Relaxed surfaces of Si21P3Zn3Hg (P-31m)

Miller indices refer to the conventional cell with roughly a = 6.7 Å, c = 30.2 Å. A slab's termination, or an adsorbate's site, needn't be the most stable one. Unless it was free, the lattice is the bulk crystal's, which may come from another functional.

A (0001) slab (2 Hg, 6 P, 42 Si and 6 Zn atoms), relaxed in r2SCAN+rVV10:
56
Lattice="6.7265 0 0 -3.3633 5.8254 0 0 0 44.2952" pbc="T T F"
Hg 3.363 1.942 7.039
Zn 3.363 1.942 9.82
Zn 0 0 9.903
Zn 0 3.884 9.903
P 4.485 0 10.106
P 1.121 1.942 10.106
P -2.242 3.884 10.106
Si 4.484 0.001 12.379
Si 1.123 1.942 12.379
Si 4.484 3.882 12.379
Si -1.12 1.942 13.161
Si 2.242 3.885 13.161
Si -1.122 5.824 13.161
Si 2.242 0 15.515
Si -1.121 1.942 15.515
Si 2.242 3.884 15.515
Si 0 0 16.285
Si 3.363 1.942 16.284
Si 0 3.884 16.285
Si 0 0 18.639
Si 3.363 1.942 18.639
Si 0 3.884 18.64
Si 4.484 0 19.408
Si 1.121 1.942 19.408
Si -2.242 3.883 19.408
Si 4.484 0 21.763
Si 1.121 1.942 21.763
Si -2.242 3.883 21.763
Si 2.242 0 22.532
Si -1.121 1.942 22.532
Si 2.242 3.884 22.532
Si 2.242 0 24.887
Si -1.121 1.942 24.887
Si 2.242 3.884 24.887
Si 0 0 25.656
Si 3.363 1.942 25.655
Si 0 3.884 25.657
Si 0 0 28.01
Si 3.363 1.942 28.01
Si 0 3.884 28.011
Si 4.484 0 28.78
Si 1.121 1.942 28.78
Si -2.242 3.884 28.78
Si 4.485 0.001 31.134
Si 1.122 1.941 31.134
Si 4.483 3.884 31.134
Si -1.12 1.943 31.916
Si 2.241 3.884 31.916
Si -1.12 5.824 31.916
P 2.242 0 34.189
P -1.121 1.942 34.189
P 2.242 3.884 34.189
Zn 0 0 34.392
Zn 3.363 1.942 34.392
Zn 0 3.884 34.475
Hg 0 3.884 37.256

A (0001) slab (2 Hg, 6 P, 42 Si and 6 Zn atoms), relaxed in r2SCAN+rVV10 with the first 36 atoms held:
56
Lattice="6.7265 0 0 -3.3633 5.8254 0 0 0 41.553" pbc="T T F"
Si 2.242 0 12.772
Si -1.121 1.942 12.772
Si 2.242 3.884 12.772
Si 0 0 13.542
Si 3.363 1.942 13.542
Si 0 3.884 13.542
Si 0 0 15.897
Si 3.363 1.942 15.896
Si 0 3.884 15.896
Si 4.484 0 16.666
Si 1.121 1.942 16.666
Si -2.242 3.884 16.666
Si 4.484 0 19.021
Si 1.121 1.942 19.021
Si -2.242 3.884 19.021
Si 2.242 0 19.79
Si -1.121 1.942 19.79
Si 2.242 3.884 19.79
Si 2.242 0 22.145
Si -1.121 1.942 22.145
Si 2.242 3.884 22.145
Si 0 0 22.914
Si 3.363 1.942 22.914
Si 0 3.884 22.914
Si 0 0 25.269
Si 3.363 1.942 25.269
Si 0 3.884 25.269
Si 4.484 0 26.039
Si 1.121 1.942 26.039
Si -2.242 3.884 26.039
Si 4.485 0 28.393
Si 1.121 1.941 28.393
Si -2.242 3.884 28.393
Si 2.243 0 29.173
Si -1.122 1.943 29.173
Si 2.242 3.883 29.173
Zn 0 0 7.168
Zn 3.363 1.942 7.168
Zn 0 3.884 7.168
P 4.484 0 7.359
P 1.121 1.942 7.359
P -2.242 3.883 7.359
Si 4.485 0 9.635
Si 1.121 1.942 9.635
Si -2.242 3.884 9.635
Si 2.242 0 10.419
Si -1.121 1.942 10.419
Si 2.242 3.883 10.419
P 2.242 0 31.444
P -1.121 1.942 31.444
P 2.242 3.884 31.444
Zn 0 0 31.659
Zn 3.363 1.942 31.737
Zn 0 3.884 31.737
Hg 3.363 1.942 34.525
Hg 0 3.884 34.525

A (11-22) slab (8 Hg, 24 P, 168 Si and 24 Zn atoms), relaxed in r2SCAN+rVV10 with the first 85 atoms held:
224
Lattice="11.6507 0 0 0 30.8963 0 0 0 26.955" pbc="T T F"
Si 1.941 10.48 11.18
Si 5.825 10.48 11.181
Si 9.709 10.48 11.18
Si 0 4.889 11.279
Si 3.884 4.889 11.279
Si 7.767 4.889 11.279
Zn 1.942 19.589 11.446
Zn 9.709 19.589 11.446
Zn 5.825 19.66 11.43
P 0 13.703 11.609
P 3.884 13.703 11.611
P 7.766 13.703 11.611
Si 1.942 8.183 11.693
Si 5.825 8.183 11.693
Si 9.709 8.183 11.693
Hg 1.942 16.913 12.043
Hg 9.709 16.913 12.043
Si 0 22.339 11.98
Si 3.883 22.339 11.982
Si 7.768 22.339 11.982
Si 0 11.486 12.106
Si 3.883 11.486 12.105
Si 7.768 11.486 12.105
Si 1.942 25.642 12.393
Si 5.825 25.642 12.393
Si 9.709 25.642 12.393
P 0 20.122 12.477
P 3.884 20.122 12.476
P 7.766 20.122 12.476
Zn 1.942 14.236 12.64
Zn 9.709 14.236 12.64
Zn 5.825 14.165 12.656
Si 0 28.936 12.807
Si 3.884 28.936 12.807
Si 7.767 28.936 12.807
Si 1.941 23.345 12.906
Si 5.825 23.345 12.905
Si 9.709 23.345 12.906
Si 1.942 1.333 13.221
Si 5.825 1.333 13.221
Si 9.709 1.333 13.221
Si 0 26.638 13.32
Si 3.884 26.638 13.32
Si 7.767 26.638 13.32
Si 0 4.626 13.635
Si 3.884 4.626 13.635
Si 7.767 4.626 13.635
Si 1.942 29.931 13.734
Si 5.825 29.931 13.734
Si 9.709 29.931 13.734
Si 1.942 7.92 14.049
Si 5.825 7.92 14.049
Si 9.709 7.92 14.049
Si 0 2.328 14.148
Si 3.884 2.328 14.148
Si 7.767 2.328 14.148
Si 0 11.213 14.464
Si 3.884 11.212 14.463
Si 7.767 11.212 14.463
Si 1.942 5.622 14.562
Si 5.825 5.621 14.562
Si 9.709 5.622 14.562
Zn 3.884 20.321 14.729
Zn 7.767 20.321 14.729
Zn 0 20.392 14.713
P 1.941 14.436 14.894
P 5.825 14.435 14.892
P 9.71 14.436 14.894
Si 0 8.915 14.976
Si 3.884 8.915 14.976
Si 7.767 8.915 14.976
Hg 3.884 17.645 15.326
Hg 7.767 17.645 15.326
Si 1.943 23.071 15.265
Si 5.825 23.071 15.263
Si 9.708 23.071 15.265
Si 1.943 12.218 15.387
Si 5.825 12.219 15.389
Si 9.708 12.218 15.387
Si 0 26.375 15.676
Si 3.884 26.375 15.676
Si 7.767 26.375 15.676
P 1.941 20.854 15.758
P 5.825 20.854 15.76
P 9.71 20.854 15.758
Si 1.944 5.609 7.134
Si 5.825 5.606 7.119
Si 9.707 5.609 7.134
Si 1.941 29.412 7.272
Si 5.825 29.411 7.275
Si 9.709 29.412 7.272
Si 0 30.709 7.545
Si 3.884 30.709 7.548
Si 7.766 30.709 7.548
Si 0 2.091 7.846
Si 3.885 2.092 7.849
Si 7.766 2.092 7.849
Si 0 6.623 7.866
Si 3.887 6.627 7.868
Si 7.763 6.627 7.868
P 5.825 12.245 7.996
P 1.897 12.26 8.033
P 9.754 12.26 8.033
Si 1.942 3.438 8.096
Si 5.825 3.444 8.102
Si 9.708 3.438 8.096
Si 1.946 21.679 8.485
Si 9.705 21.679 8.485
Si 0 8.778 8.681
Si 3.879 8.784 8.676
Si 7.772 8.784 8.676
Zn 0 18.881 8.798
Si 1.935 10.194 8.879
Si 5.825 10.188 8.878
Si 9.716 10.194 8.879
Zn 3.931 18.185 9.09
Zn 7.72 18.185 9.09
P 2.068 19.434 9.118
P 5.825 19.418 9.06
P 9.583 19.434 9.118
Si 5.825 21.642 9.113
Zn 3.869 12.769 9.174
Zn 7.782 12.769 9.174
Zn 0 12.852 9.33
Si 3.894 24.972 9.312
Si 7.757 24.972 9.312
Si 1.936 28.406 9.464
Si 5.825 28.404 9.463
Si 9.714 28.406 9.464
Si 0 22.532 9.62
Si 3.79 22.65 9.626
Si 7.861 22.65 9.626
Si 0 24.866 9.615
Hg 4.062 15.741 9.819
Hg 7.589 15.741 9.819
Si 0 0.707 9.966
Si 3.882 0.703 9.966
Si 7.769 0.703 9.966
Si 1.958 26.055 9.999
Si 5.825 26.06 9.997
Si 9.693 26.055 9.999
Si 5.825 3.849 10.43
Si 1.943 3.855 10.42
Si 9.708 3.855 10.42
Si 0 29.274 10.489
Si 3.883 29.267 10.486
Si 7.767 29.267 10.486
Si 0 7.279 10.703
Si 3.884 7.277 10.699
Si 7.767 7.277 10.699
Si 1.941 1.592 10.944
Si 5.825 1.584 10.944
Si 9.709 1.592 10.944
Zn 0 14.861 16.009
Zn 3.889 14.917 16.026
Zn 7.762 14.917 16.026
Si 0 24.112 16.109
Si 3.888 24.113 16.113
Si 7.763 24.113 16.113
Si 1.942 29.605 16.054
Si 5.825 29.6 16.052
Si 9.709 29.605 16.054
Si 0 1.98 16.457
Si 3.895 1.974 16.462
Si 7.755 1.974 16.462
Si 1.941 27.281 16.645
Si 5.825 27.275 16.647
Si 9.71 27.281 16.645
Si 5.825 5.267 16.929
Si 2.07 5.213 16.958
Si 9.581 5.213 16.958
Si 0 30.536 17.009
Si 3.886 30.531 17.008
Si 7.765 30.531 17.008
Si 0 6.188 17.346
Si 3.911 8.419 17.345
Si 7.739 8.419 17.345
Si 0 8.523 17.336
Si 5.825 2.915 17.441
Si 1.946 2.864 17.453
Si 9.705 2.864 17.453
Hg 1.764 18.791 17.559
Hg 9.887 18.791 17.559
Si 5.825 9.695 17.681
Si 1.985 9.623 17.79
Si 9.665 9.623 17.79
Si 2.046 11.947 17.75
Si 9.605 11.947 17.75
Si 5.825 12.024 17.752
Zn 5.825 21.664 18.031
Si 3.942 6.164 18.068
Si 7.708 6.164 18.068
Zn 1.953 21.73 18.165
Zn 9.697 21.73 18.165
Si 0 12.896 18.335
P 3.757 15.09 18.339
P 7.894 15.09 18.339
Zn 1.9 16.341 18.271
Zn 9.751 16.341 18.271
P 0 15.124 18.365
Si 0 24.28 18.45
Si 3.889 24.267 18.449
Si 7.761 24.267 18.449
Zn 5.825 15.666 18.6
Si 1.947 25.634 18.694
Si 5.825 25.631 18.699
Si 9.704 25.634 18.694
Si 3.894 12.823 18.966
Si 7.757 12.823 18.966
Si 1.943 27.912 19.07
Si 5.825 27.91 19.073
Si 9.708 27.912 19.07
Si 0 29.221 19.17
Si 3.886 29.222 19.168
Si 7.764 29.222 19.168
P 0 22.239 19.321
P 3.92 22.222 19.291
P 7.731 22.222 19.291
Si 0 0.603 19.423
Si 3.89 0.606 19.423
Si 7.761 0.606 19.423
Si 1.945 1.886 19.648
Si 5.825 1.903 19.627
Si 9.706 1.886 19.648

A (11-22) slab (8 Hg, 24 P, 168 Si and 24 Zn atoms), relaxed in r2SCAN+rVV10 with the first 85 atoms held:
224
Lattice="11.6507 0 0 0 30.8963 0 0 0 26.955" pbc="T T F"
Si 1.941 10.48 11.18
Si 5.825 10.48 11.181
Si 9.709 10.48 11.18
Si 0 4.889 11.279
Si 3.884 4.889 11.279
Si 7.767 4.889 11.279
Zn 1.942 19.589 11.446
Zn 9.709 19.589 11.446
Zn 5.825 19.66 11.43
P 0 13.703 11.609
P 3.884 13.703 11.611
P 7.766 13.703 11.611
Si 1.942 8.183 11.693
Si 5.825 8.183 11.693
Si 9.709 8.183 11.693
Hg 1.942 16.913 12.043
Hg 9.709 16.913 12.043
Si 0 22.339 11.98
Si 3.883 22.339 11.982
Si 7.768 22.339 11.982
Si 0 11.486 12.106
Si 3.883 11.486 12.105
Si 7.768 11.486 12.105
Si 1.942 25.642 12.393
Si 5.825 25.642 12.393
Si 9.709 25.642 12.393
P 0 20.122 12.477
P 3.884 20.122 12.476
P 7.766 20.122 12.476
Zn 1.942 14.236 12.64
Zn 9.709 14.236 12.64
Zn 5.825 14.165 12.656
Si 0 28.936 12.807
Si 3.884 28.936 12.807
Si 7.767 28.936 12.807
Si 1.941 23.345 12.906
Si 5.825 23.345 12.905
Si 9.709 23.345 12.906
Si 1.942 1.333 13.221
Si 5.825 1.333 13.221
Si 9.709 1.333 13.221
Si 0 26.638 13.32
Si 3.884 26.638 13.32
Si 7.767 26.638 13.32
Si 0 4.626 13.635
Si 3.884 4.626 13.635
Si 7.767 4.626 13.635
Si 1.942 29.931 13.734
Si 5.825 29.931 13.734
Si 9.709 29.931 13.734
Si 1.942 7.92 14.049
Si 5.825 7.92 14.049
Si 9.709 7.92 14.049
Si 0 2.328 14.148
Si 3.884 2.328 14.148
Si 7.767 2.328 14.148
Si 0 11.213 14.464
Si 3.884 11.212 14.463
Si 7.767 11.212 14.463
Si 1.942 5.622 14.562
Si 5.825 5.621 14.562
Si 9.709 5.622 14.562
Zn 3.884 20.321 14.729
Zn 7.767 20.321 14.729
Zn 0 20.392 14.713
P 1.941 14.436 14.894
P 5.825 14.435 14.892
P 9.71 14.436 14.894
Si 0 8.915 14.976
Si 3.884 8.915 14.976
Si 7.767 8.915 14.976
Hg 3.884 17.645 15.326
Hg 7.767 17.645 15.326
Si 1.943 23.071 15.265
Si 5.825 23.071 15.263
Si 9.708 23.071 15.265
Si 1.943 12.218 15.387
Si 5.825 12.219 15.389
Si 9.708 12.218 15.387
Si 0 26.375 15.676
Si 3.884 26.375 15.676
Si 7.767 26.375 15.676
P 1.941 20.854 15.758
P 5.825 20.854 15.76
P 9.71 20.854 15.758
Si 1.943 5.598 7.132
Si 5.825 5.6 7.134
Si 9.707 5.598 7.132
Si 1.942 29.398 7.273
Si 5.825 29.395 7.282
Si 9.709 29.398 7.273
Si 0 30.696 7.544
Si 3.885 30.695 7.546
Si 7.766 30.695 7.546
Si 0 2.079 7.845
Si 3.884 2.079 7.848
Si 7.767 2.079 7.848
Si 0 6.618 7.852
Si 3.884 6.622 7.864
Si 7.767 6.622 7.864
P 5.825 12.235 7.985
P 1.889 12.255 8.034
P 9.762 12.255 8.034
Si 1.942 3.428 8.095
Si 5.825 3.431 8.102
Si 9.709 3.428 8.095
Si 1.962 21.67 8.543
Si 9.689 21.67 8.543
Si 0 8.77 8.683
Si 3.877 8.78 8.68
Si 7.773 8.78 8.68
Zn 0 18.902 8.794
Si 1.933 10.187 8.877
Si 5.825 10.18 8.875
Si 9.718 10.187 8.877
Zn 3.869 12.752 9.142
Zn 7.782 12.752 9.142
Zn 3.931 18.149 9.091
Zn 7.719 18.149 9.091
P 2.077 19.425 9.116
P 5.825 19.383 9.07
P 9.574 19.425 9.116
Si 5.825 21.61 9.089
Si 3.902 24.977 9.223
Si 7.748 24.977 9.223
Zn 0 12.846 9.326
Si 1.938 28.394 9.466
Si 5.825 28.385 9.471
Si 9.713 28.394 9.466
Si 0 22.541 9.614
Si 3.816 22.663 9.622
Si 7.834 22.663 9.622
Si 0 24.877 9.615
Hg 4.036 15.708 9.812
Hg 7.615 15.708 9.812
Si 0 0.701 9.967
Si 3.882 0.698 9.967
Si 7.769 0.698 9.967
Si 1.977 26.04 9.994
Si 5.825 26.039 10.006
Si 9.674 26.04 9.994
Si 5.825 3.848 10.429
Si 1.943 3.853 10.418
Si 9.708 3.853 10.418
Si 0 29.267 10.488
Si 3.884 29.262 10.485
Si 7.766 29.262 10.485
Si 0 7.28 10.706
Si 3.883 7.278 10.702
Si 7.767 7.278 10.702
Si 1.941 1.59 10.944
Si 5.825 1.582 10.944
Si 9.709 1.59 10.944
Zn 0 14.861 16.019
Zn 3.886 14.922 16.016
Zn 7.764 14.922 16.016
Si 0 24.111 16.11
Si 3.889 24.113 16.116
Si 7.762 24.113 16.116
Si 1.94 29.607 16.053
Si 5.825 29.607 16.052
Si 9.71 29.607 16.053
Si 0 1.981 16.459
Si 3.893 1.978 16.463
Si 7.758 1.978 16.463
Si 5.825 27.281 16.643
Si 1.942 27.281 16.651
Si 9.709 27.281 16.651
Si 5.825 5.261 16.934
Si 2.054 5.212 16.958
Si 9.597 5.212 16.958
Si 0 30.538 17.012
Si 3.884 30.534 17.01
Si 7.767 30.534 17.01
Si 0 8.548 17.336
Si 3.894 8.45 17.339
Si 7.756 8.45 17.339
Si 5.825 2.912 17.447
Si 0 6.213 17.371
Si 1.945 2.866 17.46
Si 9.706 2.866 17.46
Hg 1.77 18.805 17.571
Hg 9.88 18.805 17.571
Si 5.825 9.693 17.693
Si 2.017 11.939 17.748
Si 9.634 11.939 17.748
Si 5.825 12.021 17.757
Si 1.973 9.618 17.921
Si 9.678 9.618 17.921
Si 3.932 6.185 18.016
Si 7.719 6.185 18.016
Zn 5.825 21.66 18.031
Zn 1.952 21.727 18.171
Zn 9.699 21.727 18.171
P 3.753 15.104 18.33
P 7.898 15.104 18.33
Zn 1.895 16.359 18.281
Zn 9.756 16.359 18.281
Si 0 12.91 18.413
P 0 15.147 18.365
Si 0 24.275 18.448
Si 3.889 24.264 18.453
Si 7.762 24.264 18.453
Zn 5.825 15.661 18.602
Si 1.946 25.633 18.705
Si 5.825 25.628 18.724
Si 9.704 25.633 18.705
Si 3.878 12.841 18.908
Si 7.773 12.841 18.908
Si 1.942 27.913 19.075
Si 5.825 27.912 19.063
Si 9.709 27.913 19.075
Si 0 29.223 19.178
Si 3.884 29.225 19.172
Si 7.767 29.225 19.172
P 0 22.236 19.331
P 3.92 22.218 19.294
P 7.73 22.218 19.294
Si 0 0.607 19.424
Si 3.887 0.611 19.424
Si 7.763 0.611 19.424
Si 5.825 1.906 19.635
Si 1.943 1.895 19.66
Si 9.707 1.895 19.66

A (10-10) slab (4 Hg, 12 P, 84 Si and 12 Zn atoms), relaxed in r2SCAN+rVV10 with the first 37 atoms held:
112
Lattice="6.7265 0 0 0 30.1552 0 0 0 23.8498" pbc="T T F"
Si 5.605 0.385 10.954
Si 5.605 2.74 10.954
Si 3.363 3.509 10.954
Si 3.363 5.863 10.954
Si 1.121 6.633 10.954
Si 1.122 8.987 10.954
Si 5.607 9.768 10.954
P 5.604 12.039 10.954
Zn 3.363 12.263 10.954
Zn 3.363 17.893 10.954
P 1.122 18.116 10.954
Si 1.12 20.387 10.954
Si 5.605 21.168 10.954
Si 5.605 23.522 10.954
Si 3.363 24.292 10.954
Si 3.363 26.646 10.954
Si 1.121 27.416 10.954
Si 1.121 29.77 10.954
Si 2.242 0.385 12.896
Si 2.242 2.74 12.896
Si 0 3.509 12.896
Si 0 5.864 12.896
Si 4.484 6.633 12.896
Si 4.484 8.987 12.896
Si 2.242 9.768 12.897
P 2.243 12.039 12.895
Zn 0 12.335 12.896
Hg 0 15.078 12.896
Zn 0 17.82 12.896
P 4.484 18.116 12.895
Si 4.485 20.387 12.897
Si 2.242 21.168 12.896
Si 2.242 23.522 12.896
Si 0 24.292 12.896
Si 0 26.646 12.896
Si 4.484 27.416 12.896
Si 4.484 29.77 12.896
P 5.856 11.891 6.641
P 0.87 18.265 6.641
Si 5.768 2.883 6.862
Si 3.513 5.932 6.929
Si 1.342 8.998 6.902
Si 5.384 21.158 6.902
Si 3.214 24.224 6.929
Si 0.959 27.273 6.862
Si 5.988 9.853 7.471
Zn 3.834 12.216 7.516
Zn 2.892 17.939 7.516
Si 0.739 20.302 7.471
Si 5.811 0.678 7.586
Si 3.742 3.736 7.629
Hg 3.363 15.078 7.593
Si 2.984 26.419 7.629
Si 0.916 29.477 7.586
Si 1.5 6.808 7.658
Si 5.227 23.347 7.658
Hg 0 15.078 8.696
Zn 6.605 12.319 8.866
Zn 0.122 17.836 8.866
Si 2.196 2.745 9.035
Si 6.681 3.482 8.987
Si 6.677 5.83 9.049
Si 4.459 6.635 8.992
Si 4.468 8.992 9.026
Si 2.213 9.754 8.985
P 2.184 12.04 9.009
P 4.543 18.115 9.009
Si 4.514 20.402 8.985
Si 2.259 21.163 9.026
Si 2.268 23.521 8.992
Si 0.05 24.325 9.049
Si 0.046 26.673 8.987
Si 4.53 27.41 9.035
Si 2.283 0.417 9.062
Si 4.443 29.738 9.062
Hg 3.363 15.078 14.692
Si 5.647 0.417 14.787
Si 5.561 2.745 14.816
Si 3.317 5.829 14.802
Si 1.107 8.985 14.827
Si 5.62 21.171 14.827
Si 3.41 24.326 14.802
Si 1.165 27.41 14.816
Si 1.08 29.738 14.787
Si 3.317 3.48 14.865
Si 1.095 6.629 14.86
Si 5.575 9.758 14.86
P 5.555 12.046 14.854
P 1.171 18.109 14.854
Si 1.151 20.397 14.86
Si 5.631 23.527 14.86
Si 3.409 26.675 14.865
Zn 3.245 12.309 14.989
Zn 3.481 17.847 14.989
Si 0.385 3.728 16.223
Si 4.879 6.792 16.19
Si 1.847 23.363 16.19
Si 6.341 26.428 16.223
Si 2.448 0.678 16.262
Zn 0.475 12.036 16.341
Zn 6.251 18.119 16.341
Si 4.278 29.477 16.262
Si 2.646 9.826 16.379
Si 4.08 20.329 16.379
Si 0.161 5.921 16.929
Si 4.726 8.98 16.946
Si 2 21.175 16.946
Si 6.566 24.234 16.929
Si 2.409 2.878 16.992
Si 4.317 27.277 16.992
P 2.506 11.862 17.21
P 4.221 18.293 17.21

A (10-13) slab (6 Hg, 18 P, 126 Si and 18 Zn atoms), relaxed in r2SCAN+rVV10 with the first 70 atoms held:
168
Lattice="6.7265 0 0 3.3633 34.8532 0 0 0 28.9486" pbc="T T F"
Si 7.848 16.665 11.257
Si 8.969 28.371 11.307
Si 7.848 24.694 11.421
Si 6.727 21.017 11.534
Zn 6.727 13.47 11.649
Si 5.606 17.341 11.647
P 4.484 13.726 11.798
P 2.243 6.522 12.11
Si 1.121 2.907 12.261
Zn 6.727 6.778 12.259
Si 3.363 34.084 12.374
Si 8.969 30.408 12.488
Si 7.848 26.731 12.601
Si 5.605 3.583 12.651
Si 6.727 23.055 12.715
Si 5.605 19.378 12.828
Si 7.848 34.751 12.76
Si 4.485 15.692 12.936
Si 6.727 31.074 12.874
Si 5.605 27.397 12.987
Si 4.484 23.72 13.101
Si 3.363 20.043 13.214
Si 2.242 16.367 13.328
Zn 3.363 12.56 13.366
P 7.849 12.753 13.478
Hg 6.727 9.151 13.634
P 5.606 5.548 13.792
Si 4.485 1.934 13.941
Zn 3.363 5.804 13.939
Si 6.727 33.111 14.054
Si 5.605 29.434 14.168
Si 2.243 2.609 14.332
Si 4.484 25.758 14.281
Si 3.363 22.081 14.395
Si 4.484 33.777 14.44
Si 2.242 18.404 14.508
Si 7.847 14.718 14.617
Si 3.363 30.1 14.554
Si 8.969 26.423 14.667
Si 7.848 22.746 14.781
Si 6.727 19.07 14.894
Zn 6.727 11.523 15.009
Si 5.605 15.394 15.008
P 4.484 11.78 15.157
Hg 3.363 8.177 15.314
P 2.241 4.575 15.471
Si 1.121 0.961 15.62
Zn 6.727 4.768 15.583
Si 3.363 32.137 15.734
Si 8.969 28.461 15.848
Si 5.605 1.635 16.013
Si 7.848 24.784 15.961
Si 6.727 21.107 16.075
Si 7.848 32.803 16.12
Si 5.605 17.43 16.188
Si 6.727 29.126 16.234
Si 4.485 13.744 16.298
Si 5.605 25.45 16.347
Si 4.484 21.773 16.461
Si 3.363 18.096 16.574
Zn 3.363 10.55 16.689
Si 2.242 14.42 16.688
P 1.121 10.805 16.838
P 5.606 3.602 17.15
Zn 3.363 3.857 17.299
Si 7.847 34.84 17.301
Si 6.727 31.164 17.414
Si 5.605 27.487 17.528
Si 4.484 23.81 17.641
Si 2.242 0.662 17.691
P 5.562 8.096 6.41
Si 4.628 6.107 7.06
Zn 3.95 9.206 7.48
Si 5.839 33.956 7.511
Si 0.957 2.824 7.56
Si 4.339 28.907 7.61
Si 8.776 21.562 7.874
Si 7.78 26.67 7.867
Si 2.697 1.42 7.987
Si 2.572 6.454 8.047
P 4.305 15.88 8.08
Si 5.48 19.347 8.134
Si 3.286 26.875 8.274
Si 3.731 33.946 8.318
Si 9.301 30.062 8.448
Zn 6.537 8.415 8.464
Si 7.712 19.528 8.526
P 2.111 8.55 8.646
Hg 4.062 11.776 8.695
Zn 6.323 15.294 8.722
Si 7.031 22.769 8.686
Si 1.118 4.797 8.894
Si 6.649 1.247 8.986
Si 9.033 32.283 9.145
Si 5.566 5.557 9.236
Si 6.851 25.02 9.302
Si 7.733 28.579 9.252
Si 4.439 1.841 9.455
Si 4.551 17.648 9.508
Si 5.49 21.265 9.492
Si 6.778 33.016 9.483
Si 5.532 29.29 9.637
Si 4.571 25.596 9.736
Zn 3.543 14.525 9.808
Si 3.282 21.95 9.871
Si 2.312 18.294 9.997
P 7.949 14.689 10.107
P 5.625 7.517 10.399
Zn 3.334 7.681 10.473
Si 4.464 3.911 10.564
Hg 6.644 10.791 10.573
Si 3.344 0.166 10.738
Si 5.621 31.363 10.765
Si 2.229 4.558 10.982
Si 3.348 24.008 11.014
Si 4.478 27.663 10.96
Si 1.088 0.854 11.07
Si 2.232 20.337 11.203
Si 3.405 32.036 11.239
Si 3.321 20.144 17.71
Si 4.494 31.844 17.746
Si 2.276 16.474 17.879
Si 3.378 28.173 17.935
Si 7.86 12.769 17.966
Si 8.975 24.518 17.989
Si 6.746 17.162 18.21
Si 7.832 20.818 18.184
Hg 3.445 6.536 18.375
Si 5.626 13.417 18.384
Zn 6.755 9.647 18.475
P 4.465 9.811 18.549
P 2.14 2.638 18.842
Si 4.414 33.887 18.952
Zn 6.547 2.803 19.141
Si 3.445 30.23 19.078
Si 8.882 26.585 19.213
Si 7.921 22.891 19.312
Si 8.902 34.533 19.441
Si 5.65 15.487 19.493
Si 6.675 19.165 19.465
Si 7.964 30.916 19.456
Si 6.602 27.161 19.646
Si 4.524 11.771 19.713
Si 5.72 23.602 19.697
Si 4.42 19.898 19.803
Si 3.44 16.081 19.963
Si 2.245 12.53 20.054
Zn 3.766 2.033 20.226
Hg 6.028 5.552 20.254
P 1.252 8.777 20.303
Si 6.422 29.412 20.263
Si 5.741 32.653 20.422
Zn 3.553 8.913 20.484
Si 4.152 22.119 20.5
Si 2.995 18.234 20.631
Si 3.44 25.306 20.674
Si 7.973 32.834 20.815
P 5.784 1.448 20.869
Si 7.518 10.873 20.902
Si 7.393 15.908 20.961
Si 5.673 25.511 21.082
Si 4.677 30.619 21.074
Si 2.388 23.274 21.338
Si 2.406 14.504 21.389
Si 7.614 18.225 21.437
Zn 6.14 8.122 21.469
Si 5.462 11.22 21.889
P 4.528 9.232 22.539

A (10-12) slab (4 Hg, 12 P, 84 Si and 12 Zn atoms), relaxed in r2SCAN+rVV10 with the first 44 atoms held:
112
Lattice="6.7265 0 0 0 32.3276 0 0 0 24.8444" pbc="T T F"
P 5.606 10.531 10.421
Zn 3.363 10.807 10.528
Si 4.484 26.973 10.529
Si 5.605 0.456 10.693
Zn 0 16.69 10.72
P 4.485 16.898 10.8
Si 5.605 22.641 10.937
Si 3.363 1.174 10.97
Si 4.484 6.984 11.133
Si 3.363 23.359 11.215
Si 2.242 7.712 11.413
Si 4.484 29.17 11.378
Hg 3.363 13.365 11.517
Si 4.483 19.017 11.619
Si 2.242 29.887 11.655
Si 3.363 3.37 11.818
Si 2.242 19.745 11.9
Si 1.121 4.088 12.096
Si 3.363 25.555 12.063
P 2.243 9.83 12.234
Zn 0 10.107 12.34
Si 1.121 26.273 12.34
Zn 3.363 15.923 12.505
Si 2.242 32.084 12.504
P 1.121 16.199 12.611
Si 2.242 21.941 12.748
Si 0 0.474 12.781
Si 1.122 6.284 12.944
Si 0 22.659 13.026
Si 5.607 7.012 13.226
Si 1.121 28.47 13.189
Hg 0 12.665 13.328
Si 1.122 18.317 13.431
Si 5.605 29.187 13.466
Si 0 2.67 13.63
Si 5.606 19.046 13.711
Si 4.484 3.388 13.907
Si 0 24.856 13.875
P 5.604 9.131 14.044
Zn 3.363 9.339 14.125
Si 4.484 25.573 14.152
Zn 0 15.223 14.316
Si 5.605 31.384 14.315
P 4.484 15.498 14.424
P 4.445 18.901 6.834
Si 3.326 2.77 7.248
Si 4.406 7.378 7.5
Zn 6.438 18.295 7.552
Si 5.258 23.088 7.591
Si 4.707 31.231 7.712
Si 4.971 1.279 7.813
Si 4.395 20.785 8.127
Si 3.498 5.071 8.202
Si 2.675 8.747 8.208
P 2.678 10.964 8.2
Si 2.078 21.146 8.178
Si 3.635 24.567 8.229
Si 3.643 26.936 8.277
Hg 3.306 14.57 8.505
Si 2.598 31.397 8.498
Zn 3.608 17.682 8.695
Si 2.241 1.33 8.825
Si 1.297 5.447 8.793
P 1.264 17.601 9
Zn 0.622 10.928 9.058
Si 0.002 1.88 9.182
Si 2.066 23.202 9.212
Si 1.579 27.52 9.157
Si 6.611 23.993 9.338
Si 1.003 7.637 9.365
Si 5.481 8.335 9.54
Si 1.178 29.824 9.547
Si 1.142 19.744 9.806
Si 5.641 30.59 9.81
Si 6.664 4.049 10.016
Si 5.61 20.452 10.127
Si 6.688 26.194 10.219
Si 4.457 4.809 10.331
Si 5.633 21.221 14.514
Si 3.401 32.163 14.626
Si 4.48 5.577 14.717
Si 3.425 21.98 14.828
Si 2.221 6.285 15.038
Si 4.449 27.767 15.035
Si 4.609 17.694 15.304
Si 2.186 28.533 15.297
Si 3.479 2.036 15.506
Si 2.361 18.392 15.479
Si 1.298 2.827 15.632
Si 3.362 24.15 15.662
Si 1.784 30.836 15.687
P 2.099 8.428 15.844
Zn 2.742 15.102 15.786
Si 1.122 24.7 16.019
Zn 6.481 8.347 16.149
Si 2.066 20.582 16.051
Hg 0.057 11.459 16.339
Si 0.765 26.96 16.346
Si 6.454 1.462 16.616
P 0.685 15.065 16.644
Si 0.688 17.282 16.637
Si 6.592 20.958 16.643
Si 6.447 31.421 16.568
Si 1.285 4.883 16.666
Si 5.695 5.244 16.717
Si 5.119 24.75 17.031
Si 5.382 27.126 17.132
Si 4.832 2.941 17.253
Zn 3.652 7.734 17.292
Si 5.683 18.651 17.344
Si 0.037 23.259 17.596
P 5.645 7.129 18.01
